Relaxed structures from a DFT study of the aqueous equilibrium [GeCl4(H2O)] + Cl⁻ ⇌ [GeCl5(H2O)]⁻

They can include metastable forms and fragments. Learned potentials proposed many of the starting structures.

A dissolved species (4 Cl and 1 Ge atoms, singlet), relaxed in B3LYP-D4 in a continuum of water:
5
pbc="F F F"
Ge 0 0 0
Cl -1.014 -1.464 1.193
Cl 2.047 -0.58 -0.257
Cl -0.086 1.903 0.98
Cl -0.948 0.141 -1.917

A dissolved species with 12 outer waters (4 Cl, 1 Ge, 24 H and 12 O atoms, singlet), relaxed in B3LYP-D4 in a continuum of water:
41
pbc="F F F"
Ge -0.788 3.132 1.941
Cl -1.169 5.115 3.015
Cl -0.43 2.053 3.822
Cl 0.886 3.95 0.777
Cl -2.796 3.09 1.049
O 2.145 -2.588 -2.78
H 2.943 -2.344 -3.312
H 2.43 -3.325 -2.219
O 4.272 -1.603 -4.222
H 4.324 -0.733 -3.752
H 5.122 -2.035 -4.049
O -4.98 0.083 0.075
H -4.171 -0.203 -0.41
H -5.675 -0.529 -0.208
O 1.923 -0.17 -1.498
H 2.03 -0.26 -0.524
H 1.947 -1.087 -1.869
O -0.389 1.411 1.039
H -0.955 0.598 1.328
H -0.415 1.396 -0.001
O -1.678 -0.711 1.596
H -1.04 -1.287 2.088
H -2.51 -0.606 2.126
O 4.111 0.78 -2.847
H 3.345 0.51 -2.28
H 4.844 0.927 -2.231
O 0.42 -2.072 2.669
H 1.065 -1.443 2.269
H 0.538 -1.979 3.626
O 1.941 -0.17 1.308
H 2.72 0.217 1.735
H 1.255 0.53 1.329
O -0.461 1.147 -1.482
H -1.185 0.479 -1.505
H 0.378 0.633 -1.606
O -2.513 -0.673 -1.004
H -2.159 -0.859 -0.1
H -2.511 -1.525 -1.467
O -4.124 -0.289 2.669
H -4.521 -0.124 1.778
H -4.171 0.564 3.128

A dissolved species (5 Cl and 1 Ge atoms, charge -1, singlet), relaxed in B3LYP-D4 in a continuum of water:
6
pbc="F F F"
Ge 0 0 0
Cl -2.156 0.374 -0.347
Cl 0.316 2.259 0.475
Cl 0.721 -0.526 2.028
Cl -0.315 -2.26 -0.473
Cl 1.433 0.154 -1.683

A dissolved species (5 Cl, 1 Ge, 2 H and 1 O atoms, charge -1, singlet), relaxed in B3LYP-D4 in a continuum of water:
9
pbc="F F F"
Ge -0.109 -0.455 0.479
Cl -1.068 1.139 1.828
Cl 1.943 -0.027 1.421
Cl 0.938 -1.718 -1.157
Cl -0.606 -2.215 1.816
Cl -2.072 -0.561 -0.745
O 0.378 1.262 -0.823
H -0.412 1.575 -1.299
H 1.008 1.001 -1.519

A dissolved species with 12 outer waters (5 Cl, 1 Ge, 24 H and 12 O atoms, charge -1, singlet), relaxed in B3LYP-D4 in a continuum of water:
42
pbc="F F F"
Ge -1.117 1.439 -3.088
Cl -1.918 2.629 -4.749
Cl -1.724 3.14 -1.569
Cl -2.425 0.023 -2.041
Cl -0.498 -0.265 -4.613
Cl 0.986 1.659 -2.501
O -2.275 0.895 2.383
H -2.987 1.154 1.756
H -2.177 -0.084 2.298
O 0.314 -2.007 4.094
H 0.23 -1.295 4.746
H 1.033 -1.71 3.483
O 0.252 -1.133 0.224
H 0.487 -1.4 -0.695
H 0.13 -0.157 0.233
O 4.29 -1.808 0.518
H 5.085 -2.01 1.035
H 3.572 -1.69 1.186
O -1.674 -1.8 2.114
H -1.07 -1.675 1.348
H -1.056 -1.914 2.872
O 2.345 1.54 1.93
H 1.427 1.665 1.58
H 2.474 2.222 2.606
O -4.111 1.836 0.483
H -4.594 2.605 0.823
H -3.522 2.201 -0.202
O 1.009 -2.042 -2.271
H 0.785 -2.981 -2.358
H 0.545 -1.609 -3.011
O 4.102 0.933 -0.198
H 3.515 1.225 0.53
H 4.239 -0.022 -0.015
O 2.147 -1.236 2.17
H 1.482 -1.285 1.435
H 2.298 -0.268 2.259
O -0.136 1.541 0.862
H -0.914 1.367 1.46
H -0.466 2.157 0.185
O -3.614 -0.895 -5.643
H -3.77 -0.211 -6.312
H -2.7 -0.736 -5.348

A dissolved species with 12 outer waters (5 Cl, 1 Ge, 26 H and 13 O atoms, charge -1, singlet), relaxed in B3LYP-D4 in a continuum of water:
45
pbc="F F F"
Ge 0.189 -1.834 2.277
Cl -0.357 -0.232 3.874
Cl 2.451 -1.568 2.782
Cl 0.716 -3.296 0.545
Cl -0.027 -3.557 3.778
Cl -2.059 -1.924 1.69
O 0.444 -0.302 1.02
H -0.37 0.085 0.527
H 1.171 -0.36 0.308
O 2.185 -0.172 -0.892
H 2.404 0.791 -0.852
H 3.002 -0.675 -0.655
O -2.909 -3.354 -1.066
H -2.35 -4.055 -1.437
H -2.499 -3.141 -0.205
O -0.676 3.737 1.707
H -0.602 3.701 0.725
H 0.129 3.258 1.998
O 1.596 2.125 2.078
H 2.162 2.032 2.86
H 1.202 1.24 1.93
O -1.456 0.828 -0.274
H -2.085 1.067 0.447
H -1.892 0.206 -0.909
O -2.18 -0.928 -2.217
H -1.222 -1.134 -2.368
H -2.536 -1.775 -1.858
O -3.484 -0.181 -4.525
H -3.182 -0.778 -5.224
H -2.998 -0.477 -3.717
O 0.454 -1.692 -2.397
H 1.077 -1.036 -2.007
H 0.394 -2.364 -1.696
O -0.286 3.224 -1.038
H -0.71 2.349 -0.887
H 0.676 3.043 -0.964
O -2.531 1.71 2.093
H -1.912 2.479 2.017
H -2.049 1.073 2.65
O 2.406 2.523 -0.503
H 3.191 3.07 -0.651
H 2.275 2.486 0.476
O 4.234 -1.723 0.052
H 3.754 -1.879 0.889
H 4.261 -2.591 -0.38
